Relaxed structures from a DFT study of MoCl adsorbed on Mo(321) precovered with 7.2 Cl per nm²

They can include metastable forms and reference structures, such as a clean host or a free molecule. Learned potentials proposed many of the starting structures, and made any amorphous part.

A slab (Cl9Mo67), relaxed in rev-vdW-DF2 with the first 30 atoms held:
76
Lattice="9.9571 0 0 -1.9914 11.1768 0 0 0 25" pbc="T T F"
Mo 0 0 6
Mo 7.966 1.863 6
Mo 5.974 3.726 6
Mo 3.983 5.588 6
Mo 1.991 7.451 6
Mo 0 9.314 6
Mo 2.987 0.532 6.841
Mo 0.996 2.395 6.841
Mo 8.961 4.258 6.841
Mo 6.97 6.121 6.841
Mo 4.978 7.983 6.841
Mo 2.987 9.846 6.841
Mo 5.974 1.065 7.683
Mo 3.983 2.927 7.683
Mo 1.991 4.79 7.683
Mo 0 6.653 7.683
Mo 7.966 8.516 7.683
Mo 5.974 10.379 7.683
Mo 8.961 1.597 8.525
Mo 6.97 3.46 8.525
Mo 4.978 5.322 8.525
Mo 2.987 7.185 8.525
Mo 0.996 9.048 8.525
Mo -0.996 10.911 8.525
Mo 3.983 0.266 9.366
Mo 1.991 2.129 9.366
Mo 0 3.992 9.366
Mo 7.966 5.854 9.366
Mo 5.974 7.717 9.366
Mo 3.983 9.58 9.366
Mo 6.988 0.805 10.209
Mo 4.986 2.663 10.172
Mo 2.987 4.532 10.229
Mo 1.005 6.404 10.217
Mo -0.978 8.265 10.233
Mo 6.999 10.102 10.194
Mo 7.995 3.19 11.048
Mo 6.009 5.035 11.041
Mo 0.052 1.314 11.078
Mo 4.023 6.9 11.071
Mo 2.017 8.753 11.082
Mo 0.036 10.618 11.082
Mo 3.01 11.159 11.834
Mo 3.009 1.849 11.931
Mo 1.013 3.751 11.853
Mo -0.987 5.592 11.879
Mo 7.001 7.456 11.907
Mo 5.002 9.309 11.878
Mo 8.008 0.473 12.669
Mo 5.968 2.371 12.749
Mo 3.983 4.188 12.708
Mo 2.006 6.04 12.798
Mo 0.043 7.895 12.823
Mo 7.958 9.799 12.807
Mo 1.024 1.228 13.514
Mo 8.943 2.897 13.501
Mo 4.975 6.618 13.451
Mo 3.023 8.572 13.476
Mo 6.959 4.838 13.556
Mo 1.073 10.367 13.556
Mo 4.079 1.627 14.325
Mo -0.028 5.279 14.291
Mo 7.818 7.137 14.322
Mo 4.022 10.883 14.278
Mo 1.926 3.421 14.423
Mo 5.943 9.092 14.36
Mo 7.027 2.154 15.01
Cl -1.058 10.575 15.088
Cl 3.157 6.768 15.16
Cl -0.005 7.497 15.495
Cl 6.601 4.265 16.022
Cl 2.103 10.795 15.952
Cl 5.6 11.162 16.19
Cl 3.468 2.954 16.263
Cl 0.55 4.176 16.383
Cl 6.701 7.916 16.385

A slab (Cl9Mo67), relaxed in rev-vdW-DF2 with the first 30 atoms held:
76
Lattice="9.9571 0 0 -1.9914 11.1768 0 0 0 25" pbc="T T F"
Mo 0 0 6
Mo 7.966 1.863 6
Mo 5.974 3.726 6
Mo 3.983 5.588 6
Mo 1.991 7.451 6
Mo 0 9.314 6
Mo 2.987 0.532 6.841
Mo 0.996 2.395 6.841
Mo 8.961 4.258 6.841
Mo 6.97 6.121 6.841
Mo 4.978 7.983 6.841
Mo 2.987 9.846 6.841
Mo 5.974 1.065 7.683
Mo 3.983 2.927 7.683
Mo 1.991 4.79 7.683
Mo 0 6.653 7.683
Mo 7.966 8.516 7.683
Mo 5.974 10.379 7.683
Mo 8.961 1.597 8.525
Mo 6.97 3.46 8.525
Mo 4.978 5.322 8.525
Mo 2.987 7.185 8.525
Mo 0.996 9.048 8.525
Mo -0.996 10.911 8.525
Mo 3.983 0.266 9.366
Mo 1.991 2.129 9.366
Mo 0 3.992 9.366
Mo 7.966 5.854 9.366
Mo 5.974 7.717 9.366
Mo 3.983 9.58 9.366
Mo 6.984 0.814 10.204
Mo 4.994 2.672 10.238
Mo 3.005 4.521 10.201
Mo 1.02 6.394 10.206
Mo -0.978 8.252 10.175
Mo 6.976 10.122 10.229
Mo 0.029 1.315 11.037
Mo 2.038 8.772 11.034
Mo 7.986 3.168 11.072
Mo 6.005 5.04 11.073
Mo 4.022 6.91 11.08
Mo 0.055 10.63 11.053
Mo 2.981 1.877 11.881
Mo 0.984 3.75 11.861
Mo -0.964 5.555 11.861
Mo 7.001 7.421 11.883
Mo 5.006 9.341 11.865
Mo 3.021 11.176 11.935
Mo 0.029 7.951 12.704
Mo 7.979 9.785 12.677
Mo 7.986 0.521 12.83
Mo 5.944 2.314 12.767
Mo 3.974 4.216 12.8
Mo 2.025 6.077 12.767
Mo 8.993 2.9 13.45
Mo 1.033 1.142 13.471
Mo 6.98 4.777 13.541
Mo 5.052 6.746 13.477
Mo 0.995 10.38 13.517
Mo 3.035 8.531 13.551
Mo 1.939 3.438 14.282
Mo 8.045 7.205 14.26
Mo 6.092 9.015 14.288
Mo 3.947 1.569 14.415
Mo 3.878 10.883 14.381
Mo 0.027 5.369 14.451
Mo 1.008 7.702 14.958
Cl 5.011 5.01 15.171
Cl 8.098 0.086 15.397
Cl -0.487 10.867 15.465
Cl 8.273 3.814 15.618
Cl 3.055 8.742 16.078
Cl 7.215 8.132 16.334
Cl 5.216 0.946 16.395
Cl 2.693 2.815 16.407
Cl 0.691 6.022 16.743

A slab (Cl9Mo67), relaxed in rev-vdW-DF2 with the first 30 atoms held:
76
Lattice="9.9571 0 0 -1.9914 11.1768 0 0 0 25" pbc="T T F"
Mo 0 0 6
Mo 7.966 1.863 6
Mo 5.974 3.726 6
Mo 3.983 5.588 6
Mo 1.991 7.451 6
Mo 0 9.314 6
Mo 2.987 0.532 6.841
Mo 0.996 2.395 6.841
Mo 8.961 4.258 6.841
Mo 6.97 6.121 6.841
Mo 4.978 7.983 6.841
Mo 2.987 9.846 6.841
Mo 5.974 1.065 7.683
Mo 3.983 2.927 7.683
Mo 1.991 4.79 7.683
Mo 0 6.653 7.683
Mo 7.966 8.516 7.683
Mo 5.974 10.379 7.683
Mo 8.961 1.597 8.525
Mo 6.97 3.46 8.525
Mo 4.978 5.322 8.525
Mo 2.987 7.185 8.525
Mo 0.996 9.048 8.525
Mo -0.996 10.911 8.525
Mo 3.983 0.266 9.366
Mo 1.991 2.129 9.366
Mo 0 3.992 9.366
Mo 7.966 5.854 9.366
Mo 5.974 7.717 9.366
Mo 3.983 9.58 9.366
Mo 6.988 0.802 10.156
Mo 4.975 2.682 10.219
Mo 2.99 4.535 10.224
Mo 1.011 6.396 10.239
Mo -0.972 8.253 10.212
Mo 6.997 10.111 10.188
Mo 0.03 10.623 11.027
Mo 0.051 1.323 11.056
Mo 8.009 3.197 11.061
Mo 6.004 5.052 11.06
Mo 4.011 6.888 11.109
Mo 2.03 8.746 11.093
Mo 3.014 11.175 11.822
Mo 3.001 1.867 11.886
Mo 1.022 3.746 11.933
Mo -0.958 5.604 11.872
Mo 7.002 7.436 11.892
Mo 4.985 9.328 11.88
Mo 7.997 0.546 12.645
Mo 5.965 2.304 12.675
Mo 3.979 4.152 12.833
Mo 2.018 6.05 12.841
Mo 0.026 7.916 12.831
Mo 8.009 9.797 12.776
Mo 0.988 10.448 13.439
Mo 0.995 1.077 13.504
Mo 9.001 2.891 13.544
Mo 7.011 4.791 13.52
Mo 4.962 6.692 13.524
Mo 3.034 8.69 13.52
Mo 3.999 1.501 14.231
Mo 7.798 7.16 14.312
Mo 6.053 9.152 14.295
Mo -0.005 5.259 14.355
Mo 4.167 11.017 14.428
Mo 1.977 3.369 14.47
Mo 8.752 0.369 14.953
Cl 5.086 4.759 15.066
Cl 3.001 6.88 15.093
Cl -0.058 7.598 15.44
Cl 2.184 10.01 15.632
Cl 8.1 3.852 15.654
Cl 3.273 2.283 16.368
Cl 1.182 4.599 16.419
Cl 6.712 8.042 16.389
Cl 6.957 0.706 16.621

A slab (Cl9Mo67), relaxed in rev-vdW-DF2 with the first 30 atoms held:
76
Lattice="9.9571 0 0 -1.9914 11.1768 0 0 0 25" pbc="T T F"
Mo 0 0 6
Mo 7.966 1.863 6
Mo 5.974 3.726 6
Mo 3.983 5.588 6
Mo 1.991 7.451 6
Mo 0 9.314 6
Mo 2.987 0.532 6.841
Mo 0.996 2.395 6.841
Mo 8.961 4.258 6.841
Mo 6.97 6.121 6.841
Mo 4.978 7.983 6.841
Mo 2.987 9.846 6.841
Mo 5.974 1.065 7.683
Mo 3.983 2.927 7.683
Mo 1.991 4.79 7.683
Mo 0 6.653 7.683
Mo 7.966 8.516 7.683
Mo 5.974 10.379 7.683
Mo 8.961 1.597 8.525
Mo 6.97 3.46 8.525
Mo 4.978 5.322 8.525
Mo 2.987 7.185 8.525
Mo 0.996 9.048 8.525
Mo -0.996 10.911 8.525
Mo 3.983 0.266 9.366
Mo 1.991 2.129 9.366
Mo 0 3.992 9.366
Mo 7.966 5.854 9.366
Mo 5.974 7.717 9.366
Mo 3.983 9.58 9.366
Mo 6.985 0.808 10.208
Mo 4.994 2.67 10.24
Mo 3.007 4.51 10.197
Mo 1.013 6.395 10.207
Mo -0.981 8.255 10.168
Mo 6.976 10.121 10.227
Mo 2.015 8.777 11.043
Mo 0.042 10.632 11.045
Mo 0.036 1.323 11.076
Mo 8.001 3.166 11.095
Mo 6.006 5.048 11.06
Mo 4.025 6.9 11.074
Mo -0.973 5.567 11.844
Mo 4.994 9.329 11.843
Mo 3.009 1.875 11.888
Mo 1.004 3.729 11.9
Mo 7.002 7.442 11.894
Mo 3.001 11.162 11.921
Mo 5.973 2.322 12.733
Mo 2.036 6.082 12.694
Mo 0.021 7.971 12.725
Mo 7.984 9.785 12.695
Mo 7.953 0.463 12.812
Mo 3.98 4.2 12.811
Mo 1.015 1.064 13.453
Mo 8.962 2.955 13.548
Mo 6.998 4.782 13.54
Mo 5.042 6.763 13.479
Mo 2.974 8.489 13.54
Mo 0.974 10.468 13.569
Mo 1.991 3.488 14.32
Mo 0.02 5.37 14.312
Mo 8.072 7.27 14.287
Mo 3.949 10.887 14.3
Mo 3.959 1.569 14.407
Mo 5.937 8.953 14.351
Mo 0.966 7.749 15.019
Cl 9.116 1.008 15.139
Cl 4.961 4.991 15.136
Cl 8.234 4.133 15.71
Cl 3.926 8.999 15.97
Cl 0.483 9.889 16.005
Cl 5.666 1.229 16.185
Cl 1.497 5.662 16.291
Cl 7.276 8.323 16.322
Cl 2.646 2.378 16.379

A slab (Cl8Mo66), relaxed in rev-vdW-DF2 with the first 30 atoms held:
74
Lattice="9.9571 0 0 -1.9914 11.1768 0 0 0 25" pbc="T T F"
Mo 0 0 6
Mo 7.966 1.863 6
Mo 5.974 3.726 6
Mo 3.983 5.588 6
Mo 1.991 7.451 6
Mo 0 9.314 6
Mo 2.987 0.532 6.841
Mo 0.996 2.395 6.841
Mo 8.961 4.258 6.841
Mo 6.97 6.121 6.841
Mo 4.978 7.983 6.841
Mo 2.987 9.846 6.841
Mo 5.974 1.065 7.683
Mo 3.983 2.927 7.683
Mo 1.991 4.79 7.683
Mo 0 6.653 7.683
Mo 7.966 8.516 7.683
Mo 5.974 10.379 7.683
Mo 8.961 1.597 8.525
Mo 6.97 3.46 8.525
Mo 4.978 5.322 8.525
Mo 2.987 7.185 8.525
Mo 0.996 9.048 8.525
Mo -0.996 10.911 8.525
Mo 3.983 0.266 9.366
Mo 1.991 2.129 9.366
Mo 0 3.992 9.366
Mo 7.966 5.854 9.366
Mo 5.974 7.717 9.366
Mo 3.983 9.58 9.366
Mo 6.986 0.819 10.201
Mo 4.988 2.681 10.236
Mo 3.004 4.528 10.234
Mo 1.015 6.396 10.225
Mo -0.978 8.263 10.194
Mo 7 10.12 10.197
Mo 0.051 1.319 11.043
Mo 2.019 8.746 11.05
Mo 8.002 3.191 11.074
Mo 6.01 5.024 11.123
Mo 4.024 6.87 11.09
Mo 0.047 10.624 11.054
Mo 4.983 9.307 11.804
Mo 4.999 0.023 11.866
Mo 2.995 1.884 11.923
Mo 1.035 3.751 11.878
Mo -0.969 5.612 11.864
Mo 6.992 7.44 11.89
Mo 8.008 0.445 12.698
Mo 7.963 9.811 12.733
Mo 5.99 2.269 12.803
Mo 2.011 6.024 12.811
Mo 0.019 7.949 12.783
Mo 3.974 4.119 12.862
Mo 0.98 1.109 13.447
Mo 9.003 2.889 13.421
Mo 3.011 8.674 13.414
Mo 4.947 6.723 13.541
Mo 0.973 10.458 13.465
Mo 7.007 4.846 13.619
Mo 4.06 10.8 14.239
Mo -0.016 5.38 14.275
Mo 7.804 7.168 14.305
Mo 5.969 9.075 14.302
Mo 3.924 1.44 14.432
Mo 1.82 3.38 14.48
Cl 7.28 2.869 15.141
Cl 5.015 4.847 15.118
Cl 2.951 6.995 15.132
Cl -0.03 7.697 15.37
Cl 5.249 0.349 16.343
Cl 2.947 2.432 16.405
Cl 0.592 4.415 16.397
Cl 6.779 8.189 16.39
